Relaxed structures from a DFT study of cyclo[CH(SiH3)CHCHCHCH] adsorbed on Si-terminated C49-TiSi2(021) (axes a < c < b)

They can include metastable forms and reference structures, such as a clean host or a free molecule. Learned potentials proposed many of the starting structures, and made any amorphous part.

A slab (C5H8Si61Ti30), relaxed in rev-vdW-DF2 with the first 50 atoms held:
104
Lattice="11.7086 0 0 -1.6479 11.592 0 0 0 27.5" pbc="T T F"
Si 1.822 2.099 6
Si 10.859 4.418 6
Si 8.188 6.736 6
Si 5.517 9.055 6
Si 2.845 11.373 6
Si 8.806 2.053 6.371
Si 6.135 4.371 6.371
Si 3.464 6.689 6.371
Si 0.793 9.008 6.371
Si 9.83 11.326 6.371
Ti 7.108 0.096 7.026
Ti 4.437 2.414 7.026
Ti 1.766 4.732 7.026
Ti -0.906 7.051 7.026
Ti 8.132 9.369 7.026
Ti 11.299 2.226 7.299
Ti 8.627 4.544 7.299
Ti 5.956 6.863 7.299
Ti 3.285 9.181 7.299
Ti 0.614 11.499 7.299
Si 9.6 0.269 7.954
Si 6.929 2.587 7.954
Si 4.258 4.906 7.954
Si 1.586 7.224 7.954
Si -1.085 9.543 7.954
Si 4.876 0.222 8.325
Si 2.205 2.541 8.325
Si -0.466 4.859 8.325
Si 8.571 7.177 8.325
Si 5.9 9.496 8.325
Si 0.732 0.844 9.162
Si 9.77 3.162 9.162
Si 7.098 5.481 9.162
Si 4.427 7.799 9.162
Si 1.756 10.117 9.162
Si 7.717 0.797 9.533
Si 5.045 3.115 9.533
Si 2.374 5.434 9.533
Si -0.297 7.752 9.533
Si 8.74 10.07 9.533
Ti 3.347 1.158 10.188
Ti 0.676 3.477 10.188
Ti 9.713 5.795 10.188
Ti 7.042 8.114 10.188
Ti 4.371 10.432 10.188
Ti 10.209 0.97 10.46
Ti 7.538 3.289 10.46
Ti 4.866 5.607 10.46
Ti 2.195 7.926 10.46
Ti -0.476 10.244 10.46
Si 5.832 1.346 11.145
Si 9.55 8.281 11.146
Si 6.868 10.611 11.128
Si 3.17 3.657 11.177
Si 0.503 5.971 11.177
Si 1.131 1.287 11.48
Si 10.152 3.619 11.48
Si 7.517 5.941 11.493
Si 4.838 8.273 11.5
Si 2.152 10.597 11.493
Si 8.675 1.928 12.292
Si 6.018 4.26 12.327
Si 3.36 6.569 12.277
Si 0.699 8.877 12.327
Si 9.725 11.179 12.292
Si 7.631 8.786 12.806
Si 4.953 11.111 12.806
Si 3.913 1.851 12.915
Si 1.236 4.122 12.936
Si 10.319 6.454 12.917
Ti 11.206 2.118 13.23
Ti 8.566 4.481 13.324
Ti 5.966 6.805 13.304
Ti 3.226 9.184 13.303
Ti 0.559 11.43 13.325
Ti 6.456 2.057 13.617
Ti 10.165 9 13.618
Ti 7.492 11.331 13.592
Ti 3.782 4.45 13.656
Ti 1.203 6.688 13.655
Si 4.811 0.114 14.371
Si 1.947 2.289 14.403
Si 11.028 4.57 14.4
Si 8.472 7.098 14.371
Si 5.837 9.424 14.371
Si 3.762 7.034 14.537
Si 8.905 2.149 14.595
Si 6.249 4.476 14.634
Si 0.88 9.136 14.634
Si 9.912 11.437 14.595
H 3.573 4.3 15.497
H 1.085 6.458 15.495
Si 2.362 5.418 15.774
C 1.574 2.657 16.33
C -0.266 4.26 16.329
C 1.247 4.139 16.595
C 0.292 2.011 16.759
C 10.977 2.903 16.76
H 2.463 2.305 16.877
H 10.973 5.094 16.874
H 3.013 6.169 16.913
H 0.209 0.964 17.056
H 9.951 2.678 17.055
H 1.39 4.303 17.682

A slab (C5H8Si61Ti30), relaxed in rev-vdW-DF2 with the first 50 atoms held:
104
Lattice="11.7086 0 0 -1.6479 11.592 0 0 0 27.5" pbc="T T F"
Si 1.822 2.099 6
Si 10.859 4.418 6
Si 8.188 6.736 6
Si 5.517 9.055 6
Si 2.845 11.373 6
Si 8.806 2.053 6.371
Si 6.135 4.371 6.371
Si 3.464 6.689 6.371
Si 0.793 9.008 6.371
Si 9.83 11.326 6.371
Ti 7.108 0.096 7.026
Ti 4.437 2.414 7.026
Ti 1.766 4.732 7.026
Ti -0.906 7.051 7.026
Ti 8.132 9.369 7.026
Ti 11.299 2.226 7.299
Ti 8.627 4.544 7.299
Ti 5.956 6.863 7.299
Ti 3.285 9.181 7.299
Ti 0.614 11.499 7.299
Si 9.6 0.269 7.954
Si 6.929 2.587 7.954
Si 4.258 4.906 7.954
Si 1.586 7.224 7.954
Si -1.085 9.543 7.954
Si 4.876 0.222 8.325
Si 2.205 2.541 8.325
Si -0.466 4.859 8.325
Si 8.571 7.177 8.325
Si 5.9 9.496 8.325
Si 0.732 0.844 9.162
Si 9.77 3.162 9.162
Si 7.098 5.481 9.162
Si 4.427 7.799 9.162
Si 1.756 10.117 9.162
Si 7.717 0.797 9.533
Si 5.045 3.115 9.533
Si 2.374 5.434 9.533
Si -0.297 7.752 9.533
Si 8.74 10.07 9.533
Ti 3.347 1.158 10.188
Ti 0.676 3.477 10.188
Ti 9.713 5.795 10.188
Ti 7.042 8.114 10.188
Ti 4.371 10.432 10.188
Ti 10.209 0.97 10.46
Ti 7.538 3.289 10.46
Ti 4.866 5.607 10.46
Ti 2.195 7.926 10.46
Ti -0.476 10.244 10.46
Si 5.844 1.337 11.133
Si 3.168 3.66 11.137
Si 0.509 5.976 11.148
Si 9.539 8.3 11.148
Si 6.873 10.607 11.137
Si 1.142 1.322 11.502
Si 10.16 3.598 11.479
Si 7.474 5.928 11.479
Si 4.843 8.272 11.502
Si 2.18 10.606 11.5
Si 8.699 1.91 12.316
Si 6.009 4.245 12.316
Si 3.36 6.58 12.313
Si 0.715 8.919 12.306
Si 9.737 11.208 12.313
Si 3.928 1.832 12.807
Si 4.956 11.102 12.807
Si 1.258 4.152 12.884
Si 10.292 6.462 12.863
Si 7.629 8.785 12.884
Ti 11.246 2.15 13.322
Ti 8.539 4.443 13.255
Ti 5.889 6.8 13.322
Ti 3.262 9.137 13.31
Ti 0.573 11.471 13.31
Ti 6.461 2.048 13.609
Ti 3.773 4.37 13.614
Ti 1.131 6.737 13.582
Ti 10.206 9.023 13.582
Ti 7.49 11.305 13.614
Si 11.023 4.64 14.298
Si 8.385 6.93 14.298
Si 4.797 0.131 14.357
Si 2.135 2.423 14.374
Si 5.793 9.41 14.374
Si 8.903 2.142 14.626
Si 6.21 4.479 14.626
Si 3.552 6.797 14.625
Si 0.956 9.196 14.597
Si 9.925 11.429 14.625
H 8.668 4.59 15.995
C 10.807 5.187 16.201
C 8.957 6.792 16.201
C -0.416 6.582 16.41
C 10.27 7.469 16.41
C 9.297 5.315 16.547
H 0.643 6.836 16.513
H 10.373 8.553 16.513
H -0.362 4.422 16.786
H 8.124 7.218 16.786
Si 8.961 4.927 18.378
H 9.345 3.508 18.642
H 7.504 5.113 18.645
H 9.75 5.83 19.266

A slab (C5H8Si61Ti30), relaxed in rev-vdW-DF2 with the first 50 atoms held:
104
Lattice="11.7086 0 0 -1.6479 11.592 0 0 0 27.5" pbc="T T F"
Si 1.822 2.099 6
Si 10.859 4.418 6
Si 8.188 6.736 6
Si 5.517 9.055 6
Si 2.845 11.373 6
Si 8.806 2.053 6.371
Si 6.135 4.371 6.371
Si 3.464 6.689 6.371
Si 0.793 9.008 6.371
Si 9.83 11.326 6.371
Ti 7.108 0.096 7.026
Ti 4.437 2.414 7.026
Ti 1.766 4.732 7.026
Ti -0.906 7.051 7.026
Ti 8.132 9.369 7.026
Ti 11.299 2.226 7.299
Ti 8.627 4.544 7.299
Ti 5.956 6.863 7.299
Ti 3.285 9.181 7.299
Ti 0.614 11.499 7.299
Si 9.6 0.269 7.954
Si 6.929 2.587 7.954
Si 4.258 4.906 7.954
Si 1.586 7.224 7.954
Si -1.085 9.543 7.954
Si 4.876 0.222 8.325
Si 2.205 2.541 8.325
Si -0.466 4.859 8.325
Si 8.571 7.177 8.325
Si 5.9 9.496 8.325
Si 0.732 0.844 9.162
Si 9.77 3.162 9.162
Si 7.098 5.481 9.162
Si 4.427 7.799 9.162
Si 1.756 10.117 9.162
Si 7.717 0.797 9.533
Si 5.045 3.115 9.533
Si 2.374 5.434 9.533
Si -0.297 7.752 9.533
Si 8.74 10.07 9.533
Ti 3.347 1.158 10.188
Ti 0.676 3.477 10.188
Ti 9.713 5.795 10.188
Ti 7.042 8.114 10.188
Ti 4.371 10.432 10.188
Ti 10.209 0.97 10.46
Ti 7.538 3.289 10.46
Ti 4.866 5.607 10.46
Ti 2.195 7.926 10.46
Ti -0.476 10.244 10.46
Si 5.857 1.341 11.146
Si 9.54 8.305 11.146
Si 6.868 10.612 11.129
Si 3.181 3.653 11.164
Si 0.498 5.982 11.164
Si 1.141 1.278 11.46
Si 10.142 3.628 11.46
Si 7.493 5.942 11.495
Si 4.835 8.269 11.512
Si 2.157 10.573 11.495
Si 6.006 4.237 12.334
Si 3.354 6.562 12.31
Si 0.678 8.861 12.334
Si 8.712 1.945 12.351
Si 9.737 11.217 12.351
Si 1.243 4.13 12.848
Si 7.616 8.784 12.815
Si 4.954 11.095 12.815
Si 3.975 1.817 12.874
Si 10.276 6.509 12.873
Ti 11.252 2.172 13.144
Ti 8.546 4.496 13.282
Ti 5.921 6.793 13.329
Ti 3.221 9.137 13.329
Ti 0.577 11.412 13.282
Ti 7.485 11.322 13.561
Ti 6.529 2.033 13.66
Ti 3.748 4.398 13.67
Ti 1.155 6.647 13.67
Ti 10.132 9.069 13.66
Si 2.003 2.261 14.212
Si 10.994 4.62 14.212
Si 4.817 0.095 14.375
Si 8.454 7.101 14.375
Si 5.831 9.417 14.371
Si 6.246 4.45 14.639
Si 3.668 6.925 14.609
Si 0.855 9.129 14.639
Si 11.478 0.01 14.751
Si 9.079 2.091 14.751
H 3.383 4.1 15.481
H 0.911 6.245 15.481
Si 2.136 5.16 15.787
C 1.311 2.343 16.022
C -0.536 3.946 16.021
C 0 1.503 16.104
C 10.525 2.53 16.104
C 0.933 3.773 16.444
H 2.097 1.919 16.668
H 10.642 4.664 16.668
H 2.715 5.826 17.007
H -0.014 0.941 17.054
H 9.971 2.437 17.054
H 1.003 3.853 17.548
